Relaxed structures: C2/m CuNbO3(110) on P63mc CdS(10-10)

2 cells of CuNbO3(110) on 3 of CdS(10-10), with [001] along [0001]; the film is strained by +1.7% and −2.3% in the plane and +0.9% along its normal. The learned potential PET-MAD placed the film on the substrate, for up to three pairs of terminations. DFT then relaxed up to 6 Å on each side of the interface, with the rest of the substrate held and the rest of the film rigid, and the same atoms of each slab alone.

The interface (36 Cd, 32 Cu, 32 Nb, 96 O and 36 S atoms), relaxed in r2SCAN+rVV10:
232
Lattice="0 6.7608 0 -12.4477 0 0 0 0 60.48" pbc="T T F"
S -10.373 4.019 7.473
S -6.224 4.019 7.473
S -2.075 4.019 7.473
Cd -10.37 6.305 8.225
Cd -6.221 6.305 8.225
Cd -2.071 6.305 8.225
Cd -8.298 3.365 8.713
Cd -4.149 3.365 8.713
Cd 0 3.365 8.713
S -12.446 0.775 8.862
S -8.297 0.775 8.862
S -4.147 0.775 8.862
S -8.298 4.176 11.178
S -4.149 4.176 11.178
S 0 4.176 11.178
Cd -8.298 6.713 11.281
Cd -4.149 6.713 11.281
Cd 0 6.713 11.281
S -10.373 0.842 12.405
S -6.224 0.842 12.405
S -2.075 0.842 12.405
Cd -10.373 3.383 12.405
Cd -6.224 3.383 12.405
Cd -2.075 3.383 12.405
Cd -10.373 0.003 14.801
Cd -6.224 0.003 14.801
Cd -2.075 0.003 14.801
S -10.373 4.223 14.801
S -6.224 4.223 14.801
S -2.075 4.223 14.801
S -8.299 0.842 15.998
S -4.149 0.842 15.998
S 0 0.842 15.998
Cd -8.299 3.383 15.998
Cd -4.149 3.383 15.998
Cd 0 3.383 15.998
Cd -8.299 0.003 18.394
Cd -4.149 0.003 18.394
Cd 0 0.003 18.394
S -8.299 4.223 18.394
S -4.149 4.223 18.394
S 0 4.223 18.394
S -10.373 0.842 19.592
S -6.224 0.842 19.592
S -2.075 0.842 19.592
Cd -10.373 3.383 19.592
Cd -6.224 3.383 19.592
Cd -2.075 3.383 19.592
Cd -10.373 0.003 21.987
Cd -6.224 0.003 21.987
Cd -2.075 0.003 21.987
S -10.373 4.223 21.987
S -6.224 4.223 21.987
S -2.075 4.223 21.987
S -12.446 0.9 23.096
S -4.145 0.86 23.129
Cd -8.29 3.25 23.082
Cd -4.15 3.385 23.156
Cd -0.008 3.431 23.174
S -8.297 0.731 23.351
S -8.297 4.175 25.445
Cd -4.004 0.085 25.534
Cd -0.125 0.124 25.476
S -4.216 4.311 25.492
S -0.049 4.35 25.542
Cd -8.249 6.742 25.915
Cd -10.414 3.309 26.392
Cd -6.246 3.281 26.541
Cd -2.141 3.495 26.712
S -10.597 0.867 26.821
S -2.038 1.02 26.756
S -5.965 0.819 26.905
O -8.451 5.7 27.995
O -2.561 5.208 28.111
O -11.924 3 28.919
O -5.885 3.145 28.928
O -0.487 0.325 29.346
O -9.3 1.49 29.336
O -3.28 1.577 29.252
Nb -11.318 1.338 29.352
Nb -2.328 6.445 29.366
Nb -5.231 1.504 29.495
Cu -11.193 4.522 29.549
Cu -5.057 4.608 29.594
Nb -8.481 6.385 29.61
O -6.795 0.487 29.767
Cu -8.702 3.079 30.035
Cu -2.591 3.161 29.961
O -4.327 6.23 30.048
O -10.487 6.125 30.088
O -1.819 4.785 30.497
O -7.983 4.699 30.563
O -11.211 1.567 31.326
O -5.032 1.658 31.434
O -2.455 0.197 31.631
O -8.67 0.149 31.825
Cu -10.494 3.177 31.952
Cu -4.276 3.252 31.988
Cu -1.793 1.792 32.209
O -12.323 5.834 32.181
O -6.093 5.805 32.217
Nb -10.608 6.603 32.243
Nb -4.399 6.615 32.221
Cu -8.006 1.757 32.383
Nb -1.566 4.993 32.47
O -9.845 4.78 32.63
O -3.612 4.849 32.64
Nb -7.793 4.931 32.558
O -1.075 3.306 32.862
O -7.283 3.271 33.031
O -10.589 0.629 33.91
O -4.366 0.629 33.91
O -7.875 5.854 34.28
O -1.652 5.854 34.28
O -11.182 3.191 35.211
O -4.958 3.191 35.211
O -8.63 1.669 35.578
O -2.407 1.669 35.578
Nb -10.636 1.537 35.656
Nb -4.412 1.537 35.656
Cu -10.451 4.697 35.879
Cu -4.227 4.697 35.879
O -12.346 0.662 35.975
O -6.123 0.662 35.975
Nb -7.796 6.612 35.971
Nb -1.572 6.612 35.971
Cu -7.997 3.273 36.282
Cu -1.773 3.273 36.282
O -9.79 6.309 36.455
O -3.567 6.309 36.455
O -7.291 4.897 36.854
O -1.067 4.897 36.854
O -10.473 1.738 37.688
O -4.25 1.738 37.688
O -7.979 0.326 38.087
O -1.755 0.326 38.087
Cu -9.768 3.36 38.265
Cu -3.544 3.36 38.265
Nb -9.976 0.023 38.573
Nb -3.753 0.023 38.573
O -11.653 5.983 38.562
O -5.429 5.983 38.562
Cu -7.309 1.937 38.657
Cu -1.085 1.937 38.657
Nb -7.136 5.098 38.887
Nb -0.912 5.098 38.887
O -9.138 4.967 38.967
O -2.914 4.967 38.967
O -6.584 3.446 39.33
O -0.36 3.446 39.33
O -9.891 0.781 40.263
O -3.667 0.781 40.263
O -7.177 6.005 40.634
O -0.953 6.005 40.634
O -10.484 3.342 41.564
O -4.26 3.342 41.564
O -7.932 1.821 41.931
O -1.708 1.821 41.931
Nb -9.938 1.688 42.01
Nb -3.714 1.688 42.01
Cu -9.753 4.849 42.233
Cu -3.529 4.849 42.233
Nb -7.097 0.003 42.325
Nb -0.874 0.003 42.325
O -11.648 0.814 42.329
O -5.424 0.814 42.329
Cu -7.299 3.425 42.636
Cu -1.075 3.425 42.636
O -9.092 6.461 42.808
O -2.868 6.461 42.808
O -6.592 5.049 43.207
O -0.368 5.049 43.207
O -9.775 1.89 44.042
O -3.551 1.89 44.042
O -7.28 0.478 44.44
O -1.056 0.478 44.44
Cu -9.069 3.511 44.619
Cu -2.845 3.511 44.619
Nb -9.278 0.175 44.926
Nb -3.054 0.175 44.926
O -10.955 6.134 44.915
O -4.731 6.134 44.915
Cu -6.611 2.088 45.011
Cu -0.387 2.088 45.011
Nb -6.438 5.25 45.24
Nb -0.214 5.25 45.24
O -8.44 5.119 45.321
O -2.216 5.119 45.321
O -12.109 3.598 45.684
O -5.886 3.598 45.684
O -9.193 0.933 46.617
O -2.969 0.933 46.617
O -6.479 6.157 46.988
O -0.255 6.157 46.988
O -9.778 3.442 48.012
O -3.555 3.442 48.012
O -7.208 1.961 48.2
O -0.984 1.961 48.2
Nb -9.266 1.77 48.431
Nb -3.042 1.77 48.431
Nb -6.468 0.218 48.638
Nb -0.244 0.218 48.638
Cu -9.031 4.961 48.611
Cu -2.807 4.961 48.611
O -10.936 0.926 48.732
O -4.712 0.926 48.732
Cu -6.516 3.547 48.853
Cu -0.292 3.547 48.853
O -8.359 6.561 49.147
O -2.135 6.561 49.147
O -11.924 5.131 49.385
O -5.7 5.131 49.385
O -8.943 1.985 50.43
O -2.719 1.985 50.43
O -6.488 0.535 50.75
O -0.265 0.535 50.75
Cu -8.213 3.611 51.027
Cu -1.989 3.611 51.027
Cu -11.957 2.134 51.272
Cu -5.733 2.134 51.272
Nb -11.808 5.258 51.272
Nb -5.584 5.258 51.272
Nb -8.459 0.313 51.492
Nb -2.235 0.313 51.492
O -10.276 6.314 51.662
O -4.052 6.314 51.662
O -7.503 5.209 51.76
O -1.279 5.209 51.76
O -11.21 3.663 51.874
O -4.986 3.663 51.874
O -8.176 1.047 53.005
O -1.952 1.047 53.005

The strained slab of C2/m CuNbO3(110) alone (32 Cu, 32 Nb and 96 O atoms), relaxed in r2SCAN+rVV10:
160
Lattice="0 6.7608 0 -12.4477 0 0 0 0 38.4" pbc="T T F"
O -8.889 5.761 6.642
O -2.667 5.761 6.642
O -12.083 3.117 7.811
O -5.859 3.117 7.81
O -9.536 1.588 7.908
O -3.312 1.588 7.909
O -6.77 0.466 8.007
O -0.546 0.466 8.006
Nb -8.585 6.486 8.153
Nb -2.361 6.486 8.153
Nb -11.458 1.522 8.374
Nb -5.234 1.523 8.374
Cu -11.276 4.613 8.407
Cu -5.051 4.613 8.407
Cu -8.869 3.182 8.648
Cu -2.645 3.182 8.649
O -10.572 6.249 8.893
O -4.348 6.249 8.893
O -8.124 4.806 9.214
O -1.901 4.806 9.214
O -11.35 1.652 10.265
O -5.126 1.652 10.265
O -8.699 0.235 10.505
O -2.475 0.234 10.505
Cu -10.53 3.237 10.783
Cu -4.306 3.236 10.783
O -12.353 5.864 10.905
O -6.13 5.865 10.905
Cu -8.031 1.831 11.046
Cu -1.808 1.831 11.046
Nb -10.595 6.57 11.008
Nb -4.372 6.57 11.008
Nb -7.798 5.025 11.213
Nb -1.573 5.026 11.213
O -9.854 4.823 11.443
O -3.631 4.823 11.444
O -7.28 3.353 11.623
O -1.058 3.353 11.622
O -10.584 0.626 12.663
O -4.36 0.626 12.663
O -7.87 5.851 13.034
O -1.646 5.851 13.034
O -11.176 3.188 13.964
O -4.952 3.188 13.964
O -8.625 1.666 14.331
O -2.401 1.666 14.331
Nb -10.63 1.534 14.41
Nb -4.406 1.534 14.41
Cu -10.445 4.694 14.633
Cu -4.221 4.694 14.633
O -12.341 0.66 14.729
O -6.117 0.66 14.729
Nb -7.79 6.609 14.724
Nb -1.566 6.609 14.724
Cu -7.992 3.27 15.036
Cu -1.768 3.27 15.036
O -9.785 6.307 15.208
O -3.561 6.307 15.208
O -7.285 4.894 15.607
O -1.061 4.894 15.607
O -10.468 1.736 16.442
O -4.244 1.736 16.442
O -7.973 0.324 16.84
O -1.749 0.324 16.84
Cu -9.762 3.357 17.019
Cu -3.538 3.357 17.019
Nb -9.971 0.021 17.326
Nb -3.747 0.021 17.326
O -11.648 5.98 17.315
O -5.424 5.98 17.315
Cu -7.303 1.934 17.41
Cu -1.079 1.934 17.41
Nb -7.13 5.096 17.64
Nb -0.906 5.096 17.64
O -9.133 4.965 17.721
O -2.909 4.965 17.721
O -6.578 3.443 18.083
O -0.354 3.443 18.083
O -9.886 0.778 19.017
O -3.662 0.778 19.017
O -7.171 6.003 19.387
O -0.948 6.003 19.387
O -10.478 3.34 20.318
O -4.254 3.34 20.318
O -7.926 1.818 20.685
O -1.703 1.818 20.685
Nb -9.932 1.686 20.763
Nb -3.708 1.686 20.763
Cu -9.747 4.846 20.987
Cu -3.523 4.846 20.987
Nb -7.092 0 21.078
Nb -0.868 0 21.078
O -11.643 0.811 21.082
O -5.419 0.811 21.082
Cu -7.293 3.422 21.389
Cu -1.069 3.422 21.389
O -9.086 6.458 21.562
O -2.863 6.458 21.562
O -6.587 5.046 21.961
O -0.363 5.046 21.961
O -9.77 1.887 22.795
O -3.546 1.887 22.795
O -7.275 0.476 23.194
O -1.051 0.476 23.194
Cu -9.063 3.509 23.372
Cu -2.84 3.509 23.372
Nb -9.273 0.172 23.68
Nb -3.049 0.172 23.68
O -10.949 6.132 23.669
O -4.726 6.132 23.669
Cu -6.605 2.086 23.764
Cu -0.381 2.086 23.764
Nb -6.432 5.247 23.994
Nb -0.208 5.247 23.994
O -8.434 5.117 24.074
O -2.211 5.117 24.074
O -12.104 3.595 24.437
O -5.88 3.595 24.437
O -9.187 0.93 25.37
O -2.963 0.93 25.37
O -6.473 6.154 25.741
O -0.249 6.154 25.741
O -9.773 3.439 26.766
O -3.549 3.439 26.766
O -7.202 1.958 26.953
O -0.979 1.958 26.953
Nb -9.26 1.767 27.184
Nb -3.036 1.767 27.184
Nb -6.463 0.216 27.391
Nb -0.239 0.216 27.391
Cu -9.025 4.958 27.364
Cu -2.802 4.958 27.364
O -10.93 0.923 27.485
O -4.706 0.923 27.485
Cu -6.511 3.544 27.607
Cu -0.287 3.544 27.607
O -8.353 6.558 27.9
O -2.129 6.558 27.9
O -11.919 5.128 28.139
O -5.695 5.128 28.139
O -8.938 1.982 29.183
O -2.714 1.982 29.183
O -6.483 0.533 29.504
O -0.259 0.533 29.504
Cu -8.207 3.609 29.781
Cu -1.984 3.609 29.781
Cu -11.951 2.131 30.025
Cu -5.727 2.131 30.025
Nb -11.802 5.255 30.025
Nb -5.578 5.255 30.025
Nb -8.454 0.311 30.245
Nb -2.23 0.311 30.245
O -10.271 6.312 30.416
O -4.047 6.312 30.416
O -7.497 5.206 30.514
O -1.273 5.206 30.514
O -11.204 3.66 30.627
O -4.98 3.66 30.627
O -8.17 1.044 31.759
O -1.947 1.044 31.759

The strained slab of C2/m CuNbO3(110) alone (32 Cu, 32 Nb and 96 O atoms), relaxed in r2SCAN+rVV10:
160
Lattice="0 6.7608 0 -12.4477 0 0 0 0 38.4" pbc="T T F"
O -7.158 3.751 6.796
O -0.934 3.751 6.796
O -11.015 2.393 7.223
O -4.791 2.392 7.223
Cu -6.529 5.393 7.204
Cu -0.305 5.392 7.204
O -8.447 1.323 7.322
O -2.223 1.323 7.322
O -12.085 0.304 7.501
O -5.861 0.305 7.5
Cu -10.365 4.053 7.479
Cu -4.141 4.053 7.479
Nb -6.762 2.204 7.64
Nb -0.538 2.204 7.64
O -9.765 5.69 7.793
O -3.541 5.69 7.793
Nb -10.139 0.682 7.941
Nb -3.915 0.682 7.941
O -6.758 2.566 9.474
O -0.534 2.566 9.474
O -10.171 1.022 9.819
O -3.946 1.022 9.819
O -7.325 5.082 10.841
O -1.101 5.082 10.841
Nb -6.747 3.421 11.216
Nb -0.523 3.421 11.216
O -10.956 3.55 11.175
O -4.732 3.55 11.175
Cu -6.585 6.58 11.493
Cu -0.362 6.58 11.493
Nb -10.122 1.737 11.565
Nb -3.898 1.737 11.565
O -8.446 2.523 11.584
O -2.222 2.523 11.584
Cu -10.346 5.156 11.877
Cu -4.122 5.156 11.877
O -12.123 1.426 12.023
O -5.899 1.426 12.023
O -9.623 0.013 12.43
O -3.4 0.013 12.43
O -6.582 3.615 13.264
O -0.359 3.615 13.264
O -10.311 2.203 13.663
O -4.088 2.203 13.663
Cu -12.1 5.236 13.841
Cu -5.876 5.236 13.841
O -7.762 1.098 14.138
O -1.538 1.098 14.138
Nb -12.309 1.9 14.149
Nb -6.085 1.9 14.149
Cu -9.642 3.813 14.233
Cu -3.418 3.813 14.233
O -11.471 0.083 14.543
O -5.247 0.083 14.543
Nb -9.469 0.214 14.463
Nb -3.245 0.214 14.463
O -8.917 5.323 14.906
O -2.693 5.323 14.906
O -12.224 2.657 15.839
O -6 2.657 15.839
O -9.51 1.121 16.21
O -3.286 1.121 16.21
O -6.593 5.219 17.14
O -0.369 5.219 17.14
O -10.265 3.697 17.507
O -4.041 3.697 17.507
Nb -12.27 3.565 17.586
Nb -6.046 3.565 17.586
Cu -12.085 6.725 17.809
Cu -5.862 6.725 17.809
Nb -9.43 1.879 17.901
Nb -3.206 1.879 17.901
O -7.757 2.691 17.905
O -1.533 2.691 17.905
Cu -9.632 5.301 18.212
Cu -3.408 5.301 18.212
O -11.425 1.577 18.385
O -5.201 1.577 18.385
O -8.925 0.165 18.784
O -2.701 0.165 18.784
O -12.108 3.767 19.618
O -5.884 3.767 19.618
O -9.613 2.355 20.016
O -3.389 2.355 20.016
Cu -11.402 5.388 20.195
Cu -5.178 5.388 20.195
O -7.064 1.25 20.491
O -0.84 1.25 20.491
Nb -11.611 2.052 20.503
Nb -5.387 2.052 20.503
Cu -8.944 3.965 20.587
Cu -2.72 3.965 20.587
Nb -8.77 0.366 20.817
Nb -2.546 0.366 20.817
O -10.773 0.235 20.897
O -4.549 0.235 20.897
O -8.218 5.474 21.26
O -1.995 5.474 21.26
O -11.526 2.809 22.193
O -5.302 2.809 22.193
O -8.812 1.273 22.564
O -2.588 1.273 22.564
O -12.118 5.371 23.494
O -5.894 5.371 23.494
Nb -11.572 3.717 23.94
Nb -5.348 3.717 23.94
O -9.567 3.849 23.861
O -3.343 3.849 23.861
Cu -11.387 0.116 24.163
Cu -5.163 0.116 24.163
Nb -8.732 2.031 24.254
Nb -2.508 2.031 24.254
O -7.059 2.842 24.259
O -0.835 2.842 24.259
Cu -8.934 5.453 24.566
Cu -2.71 5.453 24.566
O -10.727 1.728 24.738
O -4.503 1.728 24.738
O -8.227 0.317 25.137
O -2.003 0.317 25.137
O -11.41 3.918 25.972
O -5.186 3.918 25.972
O -8.922 2.493 26.384
O -2.698 2.493 26.384
Cu -10.699 5.539 26.541
Cu -4.475 5.539 26.541
O -6.367 1.408 26.841
O -0.143 1.408 26.841
Nb -10.921 2.199 26.836
Nb -4.697 2.199 26.836
Cu -8.219 4.092 26.918
Cu -1.995 4.092 26.918
O -10.078 0.385 27.249
O -3.854 0.385 27.249
Nb -8.071 0.478 27.163
Nb -1.847 0.478 27.163
O -7.471 5.591 27.572
O -1.247 5.591 27.572
O -10.889 2.958 28.579
O -4.665 2.958 28.579
O -8.055 1.33 28.928
O -1.831 1.33 28.928
Nb -10.871 3.257 30.448
Nb -4.647 3.257 30.448
Nb -8.031 1.709 30.734
Nb -1.807 1.709 30.734
O -8.906 3.626 30.761
O -2.682 3.626 30.761
O -11.296 4.979 30.781
O -5.072 4.979 30.781
O -6.338 2.564 31.039
O -0.115 2.564 31.039
Cu -10.659 6.631 31.058
Cu -4.436 6.631 31.058
O -10.007 1.559 31.198
O -3.783 1.559 31.198
Cu -8.267 5.296 31.164
Cu -2.043 5.296 31.164
O -7.64 0.17 31.611
O -1.416 0.17 31.611
